Relaxed structures from a DFT study of SiHBr2 adsorbed on Sc/Si-terminated ScSi(010) (axes c < a < b)

They can include metastable forms and reference structures, such as a clean host or a free molecule. Learned potentials proposed many of the starting structures, and made any amorphous part.

A slab (Br2HSc32Si33), relaxed in rev-vdW-DF2 with the first 32 atoms held:
68
Lattice="10.8048 0 0 -0.896 10.7675 0 0 0 25" pbc="T T F"
Sc 0.619 0.673 6
Sc 6.022 0.673 6
Sc 3.096 3.365 6
Sc 8.499 3.365 6
Sc 0.171 6.057 6
Sc 5.574 6.057 6
Sc 2.648 8.749 6
Sc 8.051 8.749 6
Si 3.321 0.673 6.562
Si 8.723 0.673 6.562
Si 0.395 3.365 6.562
Si 5.798 3.365 6.562
Si 2.873 6.057 6.562
Si 8.275 6.057 6.562
Si -0.053 8.749 6.562
Si 5.35 8.749 6.562
Si 4.559 2.019 8.182
Si 9.961 2.019 8.182
Si 1.634 4.711 8.182
Si 7.036 4.711 8.182
Si 4.111 7.403 8.182
Si 9.514 7.403 8.182
Si 1.186 10.095 8.182
Si 6.588 10.095 8.182
Sc 1.858 2.019 8.744
Sc 7.26 2.019 8.744
Sc 4.335 4.711 8.744
Sc 9.738 4.711 8.744
Sc 1.41 7.403 8.744
Sc 6.812 7.403 8.744
Sc 3.887 10.095 8.744
Sc 9.289 10.095 8.744
Sc 9.965 2.016 10.935
Sc 1.633 4.732 10.921
Sc 7.042 4.696 10.924
Sc 4.115 7.395 10.948
Sc 9.517 7.401 10.926
Sc 1.181 10.108 10.93
Sc 4.557 2.018 10.954
Sc 6.577 10.08 10.972
Si 1.858 2.029 11.486
Si 7.27 2.023 11.525
Si 4.343 4.707 11.473
Si 9.738 4.708 11.506
Si 1.411 7.417 11.502
Si 6.818 7.381 11.494
Si 3.871 10.077 11.505
Si 9.29 10.089 11.508
Si 3.052 3.44 13.032
Si 6.013 0.636 13.065
Si 5.613 5.974 13.076
Si 8.043 8.719 13.136
Si 2.6 8.803 13.098
Si 0.653 0.692 13.157
Si 8.496 3.37 13.169
Si 0.188 6.072 13.159
Sc 0.407 3.382 13.596
Sc 8.284 6.047 13.589
Sc -0.066 8.76 13.592
Sc 8.741 0.654 13.654
Sc 2.934 6.133 13.747
Sc 3.359 0.792 13.765
Sc 5.718 3.271 13.778
Sc 5.292 8.636 13.788
Si 6.746 0.076 15.274
Br 4.098 2.418 15.899
Br 3.996 7.224 15.934
H 5.965 0.572 16.453

A slab (Br2HSc32Si33), relaxed in rev-vdW-DF2 with the first 32 atoms held:
68
Lattice="10.8048 0 0 -0.896 10.7675 0 0 0 25" pbc="T T F"
Sc 0.619 0.673 6
Sc 6.022 0.673 6
Sc 3.096 3.365 6
Sc 8.499 3.365 6
Sc 0.171 6.057 6
Sc 5.574 6.057 6
Sc 2.648 8.749 6
Sc 8.051 8.749 6
Si 3.321 0.673 6.562
Si 8.723 0.673 6.562
Si 0.395 3.365 6.562
Si 5.798 3.365 6.562
Si 2.873 6.057 6.562
Si 8.275 6.057 6.562
Si -0.053 8.749 6.562
Si 5.35 8.749 6.562
Si 4.559 2.019 8.182
Si 9.961 2.019 8.182
Si 1.634 4.711 8.182
Si 7.036 4.711 8.182
Si 4.111 7.403 8.182
Si 9.514 7.403 8.182
Si 1.186 10.095 8.182
Si 6.588 10.095 8.182
Sc 1.858 2.019 8.744
Sc 7.26 2.019 8.744
Sc 4.335 4.711 8.744
Sc 9.738 4.711 8.744
Sc 1.41 7.403 8.744
Sc 6.812 7.403 8.744
Sc 3.887 10.095 8.744
Sc 9.289 10.095 8.744
Sc 4.566 1.986 10.934
Sc 9.975 2.031 10.948
Sc 1.612 4.669 10.928
Sc 7.052 4.748 10.933
Sc 4.097 7.406 10.911
Sc 6.582 10.152 10.922
Sc 9.522 7.409 10.954
Sc 1.18 10.063 10.956
Si 6.834 7.482 11.446
Si 1.875 1.978 11.53
Si 7.264 2.07 11.5
Si 4.304 4.662 11.462
Si 9.728 4.72 11.52
Si 1.41 7.361 11.478
Si 9.288 10.107 11.513
Si 3.891 10.078 11.575
Si 5.586 6.09 12.845
Si 6.067 0.736 13.103
Si 0.219 6.016 13.1
Si 2.585 8.663 13.096
Si 7.968 8.82 13.095
Si 0.64 0.64 13.197
Si 3.102 3.31 13.165
Si 8.487 3.431 13.198
Sc 8.721 0.718 13.6
Sc 0.4 3.354 13.6
Sc 5.769 3.476 13.686
Sc 2.986 6.015 13.674
Sc 3.395 0.577 13.775
Sc 8.258 6.207 13.836
Sc -0.142 8.66 13.757
Sc 5.241 8.715 13.832
Si 5.664 5.947 15.152
H 4.405 6.966 15.201
Br 9.623 7.52 15.947
Br 3.736 10.242 15.918

A slab (Br2HSc32Si33), relaxed in rev-vdW-DF2 with the first 32 atoms held:
68
Lattice="10.8048 0 0 -0.896 10.7675 0 0 0 25" pbc="T T F"
Sc 0.619 0.673 6
Sc 6.022 0.673 6
Sc 3.096 3.365 6
Sc 8.499 3.365 6
Sc 0.171 6.057 6
Sc 5.574 6.057 6
Sc 2.648 8.749 6
Sc 8.051 8.749 6
Si 3.321 0.673 6.562
Si 8.723 0.673 6.562
Si 0.395 3.365 6.562
Si 5.798 3.365 6.562
Si 2.873 6.057 6.562
Si 8.275 6.057 6.562
Si -0.053 8.749 6.562
Si 5.35 8.749 6.562
Si 4.559 2.019 8.182
Si 9.961 2.019 8.182
Si 1.634 4.711 8.182
Si 7.036 4.711 8.182
Si 4.111 7.403 8.182
Si 9.514 7.403 8.182
Si 1.186 10.095 8.182
Si 6.588 10.095 8.182
Sc 1.858 2.019 8.744
Sc 7.26 2.019 8.744
Sc 4.335 4.711 8.744
Sc 9.738 4.711 8.744
Sc 1.41 7.403 8.744
Sc 6.812 7.403 8.744
Sc 3.887 10.095 8.744
Sc 9.289 10.095 8.744
Sc 4.555 2.022 10.934
Sc 9.957 2.025 10.947
Sc 1.64 4.706 10.931
Sc 7.043 4.705 10.944
Sc 4.105 7.408 10.947
Sc 9.522 7.398 10.937
Sc 6.581 10.095 10.924
Sc 1.188 10.087 10.955
Si 1.852 2.008 11.502
Si 7.257 2.021 11.514
Si 4.345 4.718 11.495
Si 9.738 4.713 11.501
Si 1.413 7.407 11.51
Si 6.798 7.385 11.47
Si 3.883 10.094 11.517
Si 9.302 10.111 11.479
Si 8.031 8.755 12.971
Si 0.207 6.027 13.099
Si 0.63 0.658 13.168
Si 6.009 0.683 13.15
Si 3.102 3.361 13.151
Si 8.502 3.392 13.17
Si 5.591 6.055 13.158
Si 2.635 8.744 13.185
Sc 8.719 0.646 13.626
Sc 3.315 0.674 13.597
Sc 0.404 3.357 13.59
Sc 5.797 3.374 13.591
Sc 2.886 6.045 13.591
Sc 8.325 6.142 13.698
Sc -0.147 8.696 13.719
Sc 5.4 8.763 13.661
H 6.412 8.431 15.469
Si 7.463 9.606 15.545
Br 9.363 7.481 15.937
Br 7.179 9.913 17.83
